Relaxed point defects in GeSi (F-43m)

Each is one defect in a periodic cell, named by the atoms that it adds and removes. Nearby atoms may have rearranged, and its site needn't be the most stable one. Unless it was free, the lattice is the bulk crystal's, which may come from another functional.

Se in place of one Ge atom (Ge63SeSi64, charge +1, atomic moments summing to 0.4 μB), relaxed in r2SCAN:
128
Lattice="-11.0903 0 11.0903 0 11.0903 11.0903 -11.0903 11.0903 0" pbc="T T T"
Ge -2.782 2.78 0.031
Ge -5.542 5.538 0.006
Ge -8.299 8.302 0.015
Se -11.087 11.091 0.002
Ge -2.809 0.022 2.809
Ge -5.553 2.776 2.78
Ge -0.028 2.784 2.784
Ge -8.316 5.543 2.774
Ge -2.778 5.55 2.779
Ge -11.077 8.302 2.791
Ge -5.541 8.311 2.776
Ge -8.314 11.06 2.777
Si -4.16 4.16 4.16
Si -6.931 6.931 4.159
Si -9.709 9.702 4.175
Si -12.482 12.477 4.177
Ge -8.311 2.776 5.538
Ge -11.085 5.538 5.548
Ge -5.545 5.544 5.545
Ge -13.862 8.316 5.547
Ge -8.314 8.311 5.549
Ge -2.776 8.311 5.541
Ge -5.544 11.078 5.546
Ge -8.319 13.859 5.547
Ge -11.094 16.628 5.544
Ge -2.779 2.776 5.553
Ge -11.092 11.09 5.557
Si -6.93 4.16 6.931
Si -9.706 6.933 6.933
Si -4.159 6.931 6.931
Si -12.48 9.702 6.936
Si -6.935 9.704 6.935
Si -15.249 12.474 6.932
Si -9.703 12.48 6.936
Si -12.477 15.249 6.935
Ge -8.282 0.023 8.281
Ge -11.061 2.78 8.309
Ge -5.537 2.777 8.312
Ge -13.862 5.543 8.319
Ge -8.312 5.55 8.313
Ge -2.774 5.544 8.316
Ge -16.634 8.316 8.319
Ge -11.089 8.317 8.319
Ge -5.549 8.311 8.315
Ge -0.014 8.301 8.297
Ge -13.862 11.09 8.319
Ge -8.319 11.088 8.32
Ge -2.775 11.058 8.316
Ge -11.092 13.861 8.32
Ge -5.546 13.859 8.319
Ge -8.318 16.631 8.319
Si -9.703 4.179 9.703
Si -12.48 6.935 9.701
Si -6.932 6.932 9.707
Si -15.246 9.702 9.701
Si -9.705 9.705 9.705
Si -4.176 9.701 9.709
Si -18.004 12.478 9.699
Si -12.477 12.477 9.704
Si -6.936 12.479 9.703
Si -15.246 15.249 9.704
Si -9.703 15.247 9.703
Si -12.475 18.016 9.706
Ge -8.306 2.785 11.061
Ge -11.09 5.555 11.09
Ge -13.861 8.317 11.092
Ge -8.319 8.316 11.089
Ge -2.794 8.299 11.076
Ge -16.625 11.09 11.089
Ge -11.09 11.089 11.091
Ge -5.557 11.089 11.092
Ge -13.861 13.861 11.088
Ge -8.319 13.861 11.093
Ge -16.637 16.628 11.087
Ge -11.09 16.628 11.09
Si -12.478 4.179 12.478
Si -15.248 6.933 12.475
Si -9.701 6.935 12.479
Si -18.006 9.702 12.472
Si -12.476 9.705 12.476
Si -6.936 9.701 12.48
Si -15.245 12.48 12.477
Si -9.704 12.476 12.477
Si -4.179 12.477 12.482
Si -20.733 12.557 12.537
Si -18.022 15.249 12.483
Si -12.478 15.247 12.478
Si -6.935 15.248 12.477
Si -15.256 18.013 12.485
Si -9.707 18.015 12.474
Si -12.601 20.712 12.594
Ge -8.319 5.543 13.862
Ge -11.092 8.316 13.862
Ge -5.546 8.316 13.863
Ge -13.861 11.088 13.861
Ge -8.318 11.09 13.863
Ge -16.635 13.859 13.862
Ge -11.088 13.861 13.861
Ge -13.862 16.63 13.862
Si -12.474 6.932 15.249
Si -15.245 9.704 15.246
Si -9.701 9.701 15.245
Si -18.022 12.482 15.249
Si -12.478 12.479 15.245
Si -6.931 12.473 15.25
Si -15.25 15.249 15.25
Si -9.704 15.248 15.246
Si -18.021 18.02 15.25
Si -20.788 15.249 15.25
Si -12.485 18.014 15.256
Si -15.26 20.787 15.26
Ge -8.318 8.316 16.635
Ge -11.088 11.089 16.623
Ge -13.862 13.859 16.634
Ge -16.635 16.632 16.636
Ge -16.635 22.176 16.637
Si -12.472 9.702 18.005
Si -15.248 12.481 18.024
Si -9.699 12.477 18.002
Si -18.021 15.249 18.021
Si -12.483 15.248 18.022
Si -20.786 18.014 18.015
Si -15.25 18.021 18.021
Si -18.012 20.787 18.011
Si -12.531 12.545 20.74
Si -20.676 20.714 20.672
Si -15.249 15.247 20.788
Si -18.016 18.014 20.787

Sb in place of one Si atom (Ge64SbSi63, charge +1), relaxed in r2SCAN:
128
Lattice="-11.0903 0 11.0903 0 11.0903 11.0903 -11.0903 11.0903 0" pbc="T T T"
Ge -5.547 5.547 0.001
Ge -5.549 2.777 2.775
Ge -8.315 5.542 2.775
Ge -2.786 5.56 2.778
Ge -5.528 8.301 2.781
Ge -0.113 2.893 2.886
Ge -8.19 10.969 2.902
Si -4.161 4.161 4.159
Si -6.93 6.928 4.161
Si -9.718 9.672 4.196
Si -12.508 12.466 4.192
Ge -5.547 0.003 5.543
Ge -8.316 2.777 5.541
Ge -11.09 5.547 5.543
Ge -5.544 5.543 5.547
Ge -13.863 8.322 5.545
Ge -2.773 8.315 5.545
Ge -2.787 2.777 5.561
Ge -0.004 5.559 5.558
Ge -8.31 8.301 5.563
Ge -11.086 11.096 5.56
Ge -5.53 11.083 5.561
Ge -8.319 13.863 5.563
Si -6.932 4.161 6.929
Si -9.709 6.933 6.932
Si -4.159 6.932 6.932
Si -12.479 9.706 6.935
Si -6.931 9.706 6.937
Si -15.25 12.473 6.931
Si -9.704 12.481 6.947
Si -12.476 15.251 6.933
Ge -5.531 2.777 8.303
Ge -2.773 5.542 8.318
Ge -13.864 5.55 8.317
Ge -8.313 5.56 8.305
Ge -16.636 8.322 8.318
Ge -11.087 8.321 8.318
Ge -5.545 8.315 8.318
Ge -0.007 8.3 8.301
Ge -13.861 11.093 8.32
Ge -8.314 11.09 8.324
Ge -2.789 11.082 8.302
Ge -11.093 13.867 8.324
Ge -5.544 13.863 8.318
Ge -8.318 16.637 8.321
Si -9.725 4.195 9.671
Si -12.481 6.943 9.7
Si -6.933 6.937 9.705
Si -15.247 9.706 9.702
Si -9.705 9.709 9.705
Si -4.164 9.705 9.704
Si -17.99 12.466 9.672
Si -12.476 12.479 9.706
Si -6.931 12.482 9.706
Si -15.248 15.251 9.705
Si -9.702 15.252 9.705
Si -12.478 18.018 9.703
Ge -8.205 2.894 10.976
Ge -0.126 10.974 10.963
Ge -11.09 5.563 11.091
Ge -5.533 5.559 11.086
Ge -13.863 8.322 11.093
Ge -8.315 8.323 11.088
Ge -2.79 8.3 11.083
Ge -16.622 11.095 11.094
Ge -11.089 11.093 11.092
Ge -5.548 11.089 11.088
Ge -13.859 13.867 11.088
Ge -8.318 13.864 11.092
Ge -2.789 13.863 11.092
Ge -11.093 16.632 11.088
Ge -8.322 19.398 11.094
Si -12.51 4.195 12.457
Si -15.249 6.934 12.472
Si -9.705 6.948 12.476
Si -17.986 9.672 12.464
Si -12.476 9.709 12.476
Si -6.932 9.71 12.477
Sb -20.792 12.466 12.478
Si -15.236 12.48 12.477
Si -9.704 12.481 12.477
Si -4.171 12.48 12.477
Si -17.99 15.285 12.496
Si -12.476 15.252 12.479
Si -6.932 15.253 12.475
Si -15.251 18.023 12.482
Si -9.705 18.012 12.476
Si -12.512 20.763 12.488
Ge -8.319 5.563 13.862
Ge -11.093 8.323 13.865
Ge -5.546 8.321 13.861
Ge -13.858 11.089 13.867
Ge -8.318 11.093 13.862
Ge -2.784 11.094 13.859
Ge -16.62 13.863 13.862
Ge -11.09 13.864 13.863
Ge -13.861 16.637 13.863
Ge -11.087 19.398 13.859
Si -12.476 6.937 15.248
Si -15.244 9.706 15.25
Si -9.704 9.709 15.248
Si -12.476 12.482 15.25
Si -6.933 12.48 15.248
Si -9.706 15.252 15.248
Si -17.986 12.5 15.287
Si -20.775 15.285 15.282
Si -15.245 15.258 15.254
Si -18.018 18.032 15.253
Si -12.48 18.025 15.252
Si -15.252 20.796 15.25
Ge -8.32 8.321 16.635
Ge -11.093 11.089 16.633
Ge -13.863 13.863 16.636
Ge -16.635 16.64 16.636
Si -12.477 9.705 18.017
Si -15.25 12.483 18.022
Si -9.704 12.48 18.009
Si -18.017 15.259 18.027
Si -12.482 15.259 18.017
Si -20.789 18.023 18.021
Si -15.25 18.029 18.021
Si -18.02 20.797 18.018
Ge -8.321 11.094 19.396
Ge -11.09 13.863 19.391
Si -12.514 12.5 20.757
Si -15.254 15.259 20.79
Si -18.019 18.026 20.792
Si -20.782 20.763 20.758

Sb in place of one Si atom (Ge27SbSi26, charge +1), loosely relaxed in HSE06:
54
Lattice="-8.3177 0 8.3177 0 8.3177 8.3177 -8.3177 8.3177 0" pbc="T T T"
Ge -5.542 2.771 2.772
Ge -2.761 5.531 2.779
Ge -0.087 2.872 2.861
Ge -5.419 8.203 2.898
Si -4.157 4.156 4.158
Si -6.939 6.908 4.188
Si -9.718 9.698 4.176
Ge -11.088 5.555 5.544
Ge -2.768 8.301 5.546
Ge -11.088 11.086 5.543
Ge -8.319 13.849 5.54
Ge -5.536 5.532 5.552
Ge -8.308 8.326 5.552
Ge -5.542 11.09 5.56
Si -6.956 4.181 6.912
Si -9.706 6.949 6.927
Si -4.16 6.933 6.936
Si -12.457 9.698 6.911
Si -6.927 9.711 6.94
Si -9.702 12.473 6.931
Ge -5.457 2.871 8.225
Ge -0.114 8.213 8.197
Ge -8.317 5.562 8.314
Ge -11.085 8.324 8.324
Ge -5.542 8.316 8.318
Ge -8.316 11.091 8.317
Ge -2.785 11.09 8.316
Ge -11.093 13.85 8.312
Ge -5.551 13.86 8.324
Si -9.718 4.182 9.677
Si -12.445 6.907 9.695
Si -6.93 6.943 9.703
Sb -15.242 9.676 9.71
Si -9.694 9.71 9.703
Si -4.162 9.709 9.703
Si -12.458 12.499 9.725
Si -6.928 12.474 9.703
Si -9.727 15.228 9.711
Ge -5.541 5.561 11.089
Ge -8.317 8.316 11.09
Ge -2.774 8.323 11.084
Ge -11.075 11.089 11.087
Ge -8.307 13.859 11.081
Si -9.695 6.932 12.473
Si -12.445 9.733 12.505
Si -6.931 9.71 12.467
Si -15.221 12.499 12.493
Si -9.704 12.496 12.473
Si -12.472 15.265 12.478
Ge -8.317 11.091 13.844
Ge -5.549 8.325 13.855
Si -9.728 9.735 15.22
Si -12.474 12.497 15.248
Si -15.237 15.229 15.219

Sb in place of one Si atom (Ge27SbSi26, atomic moments summing to 0.2 μB), loosely relaxed in HSE06:
54
Lattice="-8.3177 0 8.3177 0 8.3177 8.3177 -8.3177 8.3177 0" pbc="T T T"
Ge -5.548 5.541 0.006
Ge -2.774 0.007 2.773
Ge -5.541 2.774 2.776
Ge -2.764 5.541 2.779
Ge -0.101 2.87 2.876
Ge -5.42 8.198 2.899
Si -4.159 4.173 4.16
Si -6.945 6.919 4.19
Si -9.723 9.709 4.183
Ge -5.545 0.007 5.541
Ge -2.772 2.777 5.546
Ge -0.001 5.542 5.541
Ge -11.089 5.559 5.546
Ge -2.77 8.316 5.547
Ge -5.54 5.541 5.555
Ge -8.315 8.325 5.552
Ge -5.544 11.095 5.559
Si -6.955 4.189 6.916
Si -4.161 6.946 6.936
Si -9.703 6.956 6.932
Si -12.455 9.709 6.91
Si -6.932 9.717 6.938
Si -9.702 12.489 6.932
Ge -5.445 2.87 8.214
Ge -0.116 8.207 8.2
Ge -2.776 5.542 8.316
Ge -8.32 5.556 8.317
Ge -11.087 8.325 8.319
Ge -5.544 8.32 8.318
Ge -8.319 11.093 8.316
Ge -2.783 11.094 8.321
Si -9.718 4.19 9.684
Si -12.448 6.919 9.692
Si -6.932 6.947 9.703
Sb -15.242 9.687 9.71
Si -9.697 9.716 9.702
Si -4.162 9.716 9.706
Si -12.461 12.508 9.721
Si -6.93 12.48 9.705
Si -9.727 15.238 9.717
Ge -5.543 5.557 11.091
Ge -8.318 8.32 11.091
Ge -11.08 11.094 11.087
Ge -8.311 13.858 11.087
Si -9.698 6.946 12.475
Si -12.453 9.743 12.501
Si -6.93 9.716 12.472
Si -15.228 12.507 12.494
Si -9.704 12.5 12.475
Si -12.476 15.272 12.477
Ge -8.317 11.094 13.85
Si -9.723 9.743 15.229
Si -15.235 15.238 15.225
Si -12.475 12.502 15.251

Bi in place of one Ge atom (BiGe26Si27, charge -1), loosely relaxed in r2SCAN:
54
Lattice="-8.3177 0 8.3177 0 8.3177 8.3177 -8.3177 8.3177 0" pbc="T T T"
Ge -0.058 2.79 2.824
Ge -2.791 5.547 2.755
Ge -5.565 8.278 2.75
Si -4.182 4.163 4.136
Si -6.956 6.932 4.144
Si -9.749 9.689 4.154
Ge -2.796 2.77 5.521
Ge -5.561 5.549 5.527
Ge -8.344 8.31 5.539
Ge -2.784 8.307 5.533
Ge -5.563 11.063 5.537
Ge -8.327 13.861 5.558
Si -6.932 4.153 6.915
Si -9.715 6.906 6.918
Si -4.156 6.92 6.922
Si -12.481 9.688 6.886
Si -6.949 9.698 6.928
Si -9.721 12.489 6.916
Ge -5.488 2.793 8.259
Ge -8.322 5.524 8.314
Ge -11.095 8.309 8.291
Ge -5.556 8.297 8.301
Ge -8.337 11.087 8.3
Ge -2.787 11.077 8.301
Ge -11.073 13.864 8.314
Bi -16.311 8.585 8.645
Si -9.722 4.152 9.701
Si -12.49 6.93 9.678
Si -6.936 6.923 9.7
Si -9.708 9.697 9.688
Si -4.174 9.693 9.691
Si -12.465 12.482 9.689
Si -6.948 12.481 9.687
Si -9.748 15.218 9.744
Si -14.466 10.541 10.482
Ge -8.335 8.295 11.08
Ge -2.812 8.287 11.093
Ge -11.098 11.065 11.073
Ge -5.566 11.08 11.072
Ge -13.883 13.823 11.072
Ge -8.34 13.838 11.099
Si -9.716 6.919 12.479
Si -12.487 9.684 12.467
Si -6.945 9.691 12.463
Si -15.266 12.478 12.487
Si -9.715 12.451 12.463
Si -12.501 15.219 12.452
Ge -5.545 8.284 13.824
Ge -8.333 11.079 13.85
Ge -11.107 13.834 13.846
Si -9.735 9.709 15.217
Si -12.491 12.45 15.237
Si -15.213 15.214 15.203
Ge -13.855 13.838 16.611

Bi in place of one Ge atom (BiGe63Si64, charge +1), relaxed in r2SCAN:
128
Lattice="-11.0903 0 11.0903 0 11.0903 11.0903 -11.0903 11.0903 0" pbc="T T T"
Ge -2.813 2.81 0.012
Ge -5.545 5.544 0.004
Ge -8.28 8.277 0.02
Ge -2.807 0.009 2.809
Ge -0.012 2.809 2.812
Ge -8.313 5.536 2.777
Ge -2.776 5.543 2.776
Ge -11.069 8.278 2.811
Ge -5.541 8.309 2.779
Ge -8.276 11.066 2.814
Si -4.159 4.155 4.159
Si -6.93 6.926 4.161
Si -9.705 9.704 4.178
Si -12.473 12.472 4.173
Ge -5.545 0.004 5.545
Ge -11.087 5.544 5.545
Ge -5.544 5.537 5.546
Ge -0.004 5.544 5.545
Ge -13.863 8.317 5.547
Ge -2.778 8.309 5.542
Ge -5.545 11.085 5.546
Ge -13.864 13.861 5.549
Ge -8.318 13.861 5.549
Ge -8.311 8.309 5.551
Ge -11.09 11.087 5.56
Si -6.931 4.155 6.932
Si -9.704 6.93 6.933
Si -4.159 6.926 6.931
Si -12.479 9.701 6.937
Si -6.931 9.705 6.932
Si -15.248 12.475 6.933
Si -9.701 12.478 6.936
Si -12.474 15.247 6.932
Ge -8.283 0.009 8.282
Ge -11.078 2.81 8.277
Ge -13.864 5.548 8.317
Ge -8.314 5.543 8.315
Ge -16.634 8.317 8.318
Ge -11.088 8.315 8.318
Ge -5.548 8.31 8.313
Ge -0.019 8.278 8.281
Ge -13.862 11.089 8.319
Ge -8.318 11.085 8.319
Ge -2.814 11.068 8.276
Ge -16.632 13.861 8.317
Ge -11.091 13.86 8.319
Ge -5.55 13.862 8.318
Ge -13.866 16.626 8.315
Ge -8.318 16.632 8.318
Si -9.708 4.171 9.708
Si -12.479 6.935 9.702
Si -6.932 6.931 9.704
Si -15.245 9.701 9.702
Si -9.704 9.703 9.705
Si -4.176 9.705 9.706
Si -18.01 12.472 9.708
Si -12.476 12.476 9.705
Si -6.936 12.478 9.702
Si -15.249 15.247 9.707
Si -9.701 15.245 9.702
Si -12.475 18.005 9.706
Bi -11.092 0.016 11.088
Ge -8.278 2.809 11.079
Ge -5.545 5.544 11.087
Ge -11.09 5.555 11.091
Ge -13.863 8.315 11.093
Ge -8.318 8.315 11.088
Ge -2.81 8.278 11.073
Ge -16.623 11.087 11.09
Ge -11.09 11.087 11.091
Ge -5.557 11.088 11.091
Ge -13.863 13.859 11.09
Ge -8.318 13.86 11.092
Ge -11.09 16.62 11.091
Si -12.473 4.171 12.473
Si -15.248 6.93 12.476
Si -9.702 6.936 12.479
Si -18.004 9.704 12.476
Si -12.476 9.703 12.476
Si -6.936 9.701 12.479
Si -15.245 12.478 12.479
Si -9.705 12.476 12.476
Si -4.171 12.472 12.473
Si -12.479 15.245 12.479
Si -6.931 15.248 12.474
Si -18.004 15.268 12.484
Si -15.265 18.006 12.481
Si -9.705 18.003 12.476
Si -20.655 12.607 12.617
Si -12.599 20.662 12.602
Ge -8.317 5.548 13.864
Ge -11.093 8.315 13.863
Ge -5.547 8.316 13.863
Ge -13.862 11.085 13.862
Ge -8.318 11.089 13.862
Ge -16.632 13.861 13.863
Ge -11.089 13.859 13.863
Ge -5.548 13.862 13.864
Ge -13.863 16.632 13.862
Si -12.477 6.931 15.248
Si -15.249 9.705 15.249
Si -9.702 9.701 15.244
Si -12.479 12.478 15.245
Si -6.933 12.475 15.248
Si -9.707 15.247 15.249
Si -15.25 15.252 15.249
Si -18.022 18.024 15.249
Si -18.004 12.484 15.267
Si -20.787 15.268 15.268
Si -12.482 18.006 15.265
Si -15.266 20.791 15.266
Ge -8.318 8.317 16.634
Ge -11.09 11.087 16.622
Ge -13.863 13.862 16.63
Ge -8.316 13.862 16.633
Ge -16.636 16.636 16.635
Si -12.476 9.705 18.004
Si -15.268 12.486 18.003
Si -9.708 12.472 18.008
Si -18.023 15.252 18.021
Si -12.485 15.269 18.003
Si -20.79 18.006 18.006
Si -15.25 18.024 18.021
Si -18.005 20.791 18.004
Si -12.618 12.611 20.652
Si -20.67 20.662 20.671
Si -15.268 15.269 20.786
Si -18.006 18.006 20.789

Bi in place of one Ge atom (BiGe63Si64, atomic moments summing to 0.3 μB), relaxed in r2SCAN:
128
Lattice="-11.0903 0 11.0903 0 11.0903 11.0903 -11.0903 11.0903 0" pbc="T T T"
Bi 0 0 0
Ge -2.81 2.811 0.013
Ge -5.545 5.544 0
Ge -8.28 8.281 0.013
Ge -2.814 0.014 2.813
Ge -5.549 2.774 2.774
Ge -0.013 2.81 2.809
Ge -8.316 5.541 2.775
Ge -2.775 5.546 2.774
Ge -11.078 8.283 2.809
Ge -5.542 8.315 2.775
Ge -8.282 11.074 2.808
Si -4.158 4.159 4.159
Si -6.933 6.934 4.158
Si -9.706 9.707 4.17
Si -12.479 12.482 4.167
Ge -5.545 0.002 5.546
Ge -8.316 2.774 5.541
Ge -11.09 5.544 5.545
Ge -5.545 5.543 5.545
Ge -0.001 5.543 5.546
Ge -13.863 8.318 5.542
Ge -8.316 8.315 5.549
Ge -2.775 8.315 5.543
Ge -5.546 11.091 5.545
Ge -8.318 13.864 5.546
Ge -2.775 2.774 5.55
Ge -11.094 11.091 5.553
Si -6.932 4.159 6.932
Si -9.704 6.933 6.932
Si -4.158 6.933 6.932
Si -12.482 9.703 6.935
Si -6.931 9.708 6.931
Si -15.248 12.482 6.933
Si -9.703 12.481 6.934
Si -12.478 15.252 6.933
Ge -8.277 0.014 8.276
Ge -11.077 2.81 8.282
Ge -5.54 2.774 8.317
Ge -13.865 5.549 8.316
Ge -8.316 5.546 8.317
Ge -2.775 5.541 8.316
Ge -11.089 8.317 8.317
Ge -5.548 8.315 8.316
Ge -0.012 8.282 8.28
Ge -13.864 11.092 8.317
Ge -8.318 11.089 8.318
Ge -2.809 11.074 8.282
Ge -11.092 13.862 8.318
Ge -5.547 13.864 8.317
Ge -8.32 16.635 8.32
Si -9.705 4.172 9.704
Si -12.48 6.938 9.701
Si -6.932 6.933 9.703
Si -15.247 9.703 9.699
Si -9.703 9.705 9.703
Si -4.169 9.707 9.705
Si -18.015 12.482 9.702
Si -12.479 12.48 9.703
Si -6.934 12.481 9.703
Si -9.703 15.248 9.702
Si -15.247 15.252 9.704
Si -12.479 18.018 9.703
Ge -8.282 2.811 11.078
Ge -11.09 5.555 11.091
Ge -13.864 8.317 11.092
Ge -8.316 8.317 11.088
Ge -2.812 8.28 11.078
Ge -16.628 11.091 11.087
Ge -11.091 11.091 11.09
Ge -5.553 11.09 11.093
Ge -13.863 13.863 11.089
Ge -8.318 13.863 11.092
Ge -16.636 16.634 11.091
Ge -11.091 16.63 11.09
Si -12.478 4.172 12.476
Si -15.249 6.933 12.476
Si -9.701 6.939 12.48
Si -18.012 9.707 12.475
Si -12.478 9.705 12.477
Si -6.935 9.703 12.481
Si -15.247 12.481 12.478
Si -9.703 12.48 12.478
Si -4.167 12.482 12.477
Si -12.479 15.248 12.478
Si -18.011 15.266 12.482
Si -6.933 15.252 12.476
Si -15.262 18.01 12.479
Si -9.703 18.017 12.477
Si -20.651 12.624 12.619
Si -12.629 20.657 12.624
Ge -8.317 5.548 13.864
Ge -11.093 8.317 13.864
Ge -13.863 11.089 13.863
Ge -8.317 11.092 13.864
Ge -16.634 13.864 13.863
Ge -11.089 13.863 13.863
Ge -13.861 16.636 13.861
Ge -16.633 19.408 13.863
Si -12.478 6.933 15.249
Si -15.25 9.708 15.25
Si -9.7 9.703 15.245
Si -12.479 12.481 15.247
Si -6.933 12.481 15.248
Si -15.247 15.254 15.246
Si -9.704 15.252 15.248
Si -18.025 18.031 15.248
Si -18.009 12.485 15.262
Si -20.789 15.266 15.261
Si -12.479 18.011 15.261
Si -15.263 20.797 15.263
Ge -11.087 11.09 16.628
Ge -13.864 13.864 16.634
Ge -16.636 16.638 16.635
Ge -19.409 19.408 16.639
Si -12.476 9.707 18.011
Si -15.264 12.485 18.008
Si -9.703 12.481 18.012
Si -18.026 15.254 18.023
Si -12.483 15.266 18.009
Si -20.792 18.011 18.009
Si -15.249 18.031 18.021
Si -18.009 20.797 18.007
Ge -16.638 19.408 19.408
Si -20.645 20.657 20.645
Si -12.621 12.623 20.651
Si -15.262 15.267 20.788
Si -18.011 18.011 20.792

Bi in place of one Ge atom (BiGe26Si27, charge -1), relaxed in HSE06:
54
Lattice="-8.3177 0 8.3177 0 8.3177 8.3177 -8.3177 8.3177 0" pbc="T T T"
Ge -0.06 2.787 2.825
Ge -5.561 8.279 2.755
Si -4.18 4.166 4.139
Si -6.957 6.933 4.14
Si -9.752 9.686 4.153
Ge -2.794 2.768 5.522
Ge -5.563 5.551 5.529
Ge -8.342 8.311 5.538
Ge -2.778 8.308 5.537
Ge -5.566 11.062 5.529
Ge -8.328 13.862 5.562
Si -6.932 4.153 6.917
Si -9.716 6.909 6.919
Si -4.155 6.923 6.923
Si -12.481 9.685 6.882
Si -6.946 9.699 6.929
Si -9.72 12.488 6.918
Ge -5.486 2.789 8.256
Ge -8.321 5.527 8.315
Ge -11.097 8.31 8.294
Ge -5.554 8.297 8.305
Ge -8.334 11.087 8.303
Ge -2.782 11.075 8.298
Ge -11.07 13.867 8.312
Bi -16.307 8.598 8.647
Si -9.72 4.153 9.701
Si -12.494 6.931 9.677
Si -6.932 6.921 9.703
Si -9.708 9.7 9.691
Si -4.168 9.693 9.692
Si -12.464 12.483 9.68
Si -6.945 12.484 9.69
Si -9.735 15.23 9.723
Si -14.485 10.522 10.464
Ge -11.108 5.549 11.072
Ge -8.331 8.297 11.081
Ge -11.106 11.064 11.072
Ge -5.562 11.078 11.074
Ge -13.881 13.814 11.074
Ge -8.344 13.845 11.092
Ge -11.123 16.596 11.087
Si -9.714 6.921 12.479
Si -12.484 9.678 12.469
Si -6.944 9.692 12.468
Si -15.275 12.48 12.487
Si -9.715 12.451 12.459
Si -12.503 15.22 12.451
Ge -11.107 13.834 13.846
Ge -13.869 16.595 13.831
Ge -8.337 11.076 13.855
Si -9.726 9.698 15.228
Si -12.494 12.449 15.236
Si -15.235 15.225 15.216
Ge -13.862 13.844 16.607

P in place of one Si atom (Ge64PSi63, charge +1), relaxed in r2SCAN:
128
Lattice="-11.0903 0 11.0903 0 11.0903 11.0903 -11.0903 11.0903 0" pbc="T T T"
Ge -5.548 2.774 2.774
Ge -0.007 2.783 2.779
Ge -8.316 5.543 2.775
Ge -2.769 5.542 2.779
Ge -5.546 8.318 2.78
Ge -8.305 11.082 2.785
Si -4.16 4.159 4.158
Si -6.931 6.93 4.16
Si -9.726 9.704 4.161
Si -12.476 12.456 4.158
Ge -8.317 2.774 5.542
Ge -2.769 2.777 5.542
Ge -5.543 5.544 5.548
Ge -0.004 5.542 5.542
Ge -13.863 8.319 5.545
Ge -8.311 8.319 5.545
Ge -2.774 8.314 5.546
Ge -5.547 11.084 5.544
Ge -11.09 11.09 5.559
Ge -8.316 13.865 5.562
Si -6.932 4.159 6.93
Si -9.71 6.933 6.932
Si -4.158 6.931 6.932
Si -12.481 9.703 6.936
Si -6.932 9.706 6.934
Si -15.249 12.474 6.931
Si -9.704 12.478 6.942
Si -12.475 15.249 6.932
Ge -5.548 2.777 8.321
Ge -13.865 5.548 8.316
Ge -8.312 5.542 8.321
Ge -2.774 5.542 8.317
Ge -16.636 8.318 8.317
Ge -11.088 8.321 8.32
Ge -5.545 8.314 8.317
Ge -0.007 8.319 8.32
Ge -13.861 11.093 8.32
Ge -8.315 11.088 8.322
Ge -2.77 11.081 8.32
Ge -11.092 13.865 8.322
Ge -5.547 13.863 8.321
Ge -8.319 16.635 8.321
Si -9.729 4.163 9.701
Si -12.482 6.94 9.699
Si -6.933 6.934 9.706
Si -15.245 9.702 9.699
Si -9.704 9.709 9.707
Si -4.162 9.704 9.704
Si -18.023 12.457 9.704
Si -12.475 12.478 9.707
Si -6.933 12.48 9.707
Si -15.25 15.25 9.706
Si -9.703 15.25 9.706
Si -12.477 18.021 9.704
Ge -8.312 2.783 11.083
Ge -5.549 5.542 11.087
Ge -11.093 5.561 11.088
Ge -13.861 8.321 11.093
Ge -8.316 8.321 11.089
Ge -2.77 8.32 11.085
Ge -16.622 11.089 11.09
Ge -11.089 11.092 11.092
Ge -5.548 11.089 11.088
Ge -0.008 11.087 11.081
Ge -13.86 13.865 11.089
Ge -8.318 13.863 11.092
Ge -2.788 13.864 11.088
Ge -11.093 16.632 11.089
Ge -5.548 16.634 11.092
Ge -8.319 19.395 11.091
Si -12.479 4.163 12.452
Si -15.249 6.933 12.471
Si -9.705 6.942 12.476
Si -18.02 9.704 12.455
Si -12.475 9.709 12.476
Si -6.933 9.709 12.477
P -20.791 12.476 12.48
Si -15.241 12.478 12.477
Si -9.703 12.48 12.477
Si -4.168 12.479 12.476
Si -12.476 15.25 12.478
Si -18.022 15.252 12.5
Si -6.934 15.25 12.476
Si -15.249 18.025 12.483
Si -9.705 18.013 12.476
Si -12.476 20.797 12.496
Ge -8.316 5.56 13.865
Ge -11.092 8.321 13.865
Ge -5.547 8.321 13.862
Ge -13.86 11.088 13.866
Ge -8.318 11.092 13.862
Ge -2.786 11.09 13.862
Ge -16.621 13.864 13.864
Ge -11.089 13.863 13.862
Ge -13.86 16.635 13.862
Ge -11.09 19.395 13.862
Si -12.475 6.935 15.248
Si -15.247 9.706 15.25
Si -9.704 9.709 15.248
Si -12.475 12.48 15.248
Si -6.934 12.479 15.247
Si -9.705 15.25 15.247
Si -18.019 12.503 15.253
Si -20.771 15.252 15.251
Si -15.245 15.257 15.254
Si -18.018 18.03 15.254
Si -12.48 18.022 15.252
Si -15.253 20.794 15.253
Ge -8.319 8.321 16.634
Ge -11.093 11.089 16.633
Ge -5.548 11.093 16.633
Ge -13.861 13.863 16.634
Ge -16.635 16.638 16.636
Ge -11.089 16.635 16.632
Si -12.477 9.704 18.018
Si -15.248 12.486 18.023
Si -9.705 12.479 18.012
Si -18.017 15.258 18.027
Si -12.482 15.258 18.016
Si -20.788 18.024 18.023
Si -15.25 18.026 18.021
Si -18.019 20.794 18.018
Ge -8.319 11.09 19.395
Ge -11.094 13.864 19.392
Si -12.48 12.502 20.791
Si -15.254 15.258 20.79
Si -18.019 18.022 20.791
Si -20.775 20.795 20.794
